Relaxed crystal structures

NaLuCl4 (Pbcn), relaxed in r2SCAN:
{"group": "Pbcn", "cell": {"a": 6.345, "b": 15.708, "c": 6.72}, "sites": [["Lu", "4c", 0, 0.0678, 0.25], ["Na", "4c", 0, 0.2049, 0.75], ["Cl", "8d", 0.2203, 0.057, 0.9228], ["Cl", "8d", 0.2369, 0.176, 0.4115]]}

LuYCl6 (R-3), relaxed in r2SCAN:
{"group": "R-3", "cell": {"a": 6.52, "c": 18.058}, "sites": [["Lu", "3a", 0, 0, 0], ["Y", "3b", 0, 0, 0.5], ["Cl", "18f", 0.6601, 0.0048, 0.2509]]}

LuScCl6 (R-3), relaxed in r2SCAN:
{"group": "R-3", "cell": {"a": 6.379, "c": 17.496}, "sites": [["Lu", "3a", 0, 0, 0], ["Sc", "3b", 0, 0, 0.5], ["Cl", "18f", 0.6496, 0.9922, 0.2484]]}

LuYCl6 (Fdd2), relaxed in r2SCAN:
{"group": "Fdd2", "cell": {"a": 7.649, "b": 11.159, "c": 23.686}, "sites": [["Lu", "8a", 0, 0, 0.7085], ["Y", "8a", 0, 0, 0.5427], ["Cl", "16b", 0.2267, 0.0009, 0.6272], ["Cl", "16b", -0.0028, 0.2315, 0.7166], ["Cl", "16b", 0.248, 0.0137, 0.783]]}

TlLuCl6 (R-3), relaxed in r2SCAN:
{"group": "R-3", "cell": {"a": 6.433, "c": 17.773}, "sites": [["Lu", "3a", 0, 0, 0], ["Tl", "3b", 0, 0, 0.5], ["Cl", "18f", 0.6672, 0.0013, 0.2506]]}

Cs3Lu2Cl9 (R-3c), relaxed in r2SCAN:
{"group": "R-3c", "cell": {"a": 12.99, "c": 18.377}, "sites": [["Cs", "18e", 0.6606, 0, 0.25], ["Lu", "12c", 0, 0, 0.3495], ["Cl", "18e", 0.1522, 0, 0.25], ["Cl", "36f", 0.1685, 0.1734, 0.412]]}

TmLuCl6 (R-3), relaxed in r2SCAN:
{"group": "R-3", "cell": {"a": 6.484, "c": 17.88}, "sites": [["Lu", "3a", 0, 0, 0], ["Tm", "3b", 0, 0, 0.5], ["Cl", "18f", 0.6562, 0.0009, 0.2501]]}

TmLuCl6 (C2), relaxed in r2SCAN:
{"group": "C2", "cell": {"a": 6.746, "b": 11.662, "c": 6.571, "beta": 109.49}, "sites": [["Lu", "2a", 0, 0, 0], ["Tm", "2a", 0, 0.333, 0], ["Cl", "4c", 0.21, 0.1659, 0.2379], ["Cl", "4c", 0.2408, 0.9848, 0.7653], ["Cl", "4c", 0.2426, 0.3487, 0.7652]]}

TmLuCl6 (C2/c), relaxed in r2SCAN:
{"group": "C2/c", "cell": {"a": 7.633, "b": 23.382, "c": 6.724, "beta": 124.91}, "sites": [["Lu", "4e", 0, 0.7083, 0.75], ["Tm", "4e", 0, 0.5421, 0.75], ["Cl", "8f", 0.226, 0.6255, 0.7507], ["Cl", "8f", 0.7648, 0.7165, 0.2813], ["Cl", "8f", 0.765, 0.5334, 0.2799]]}
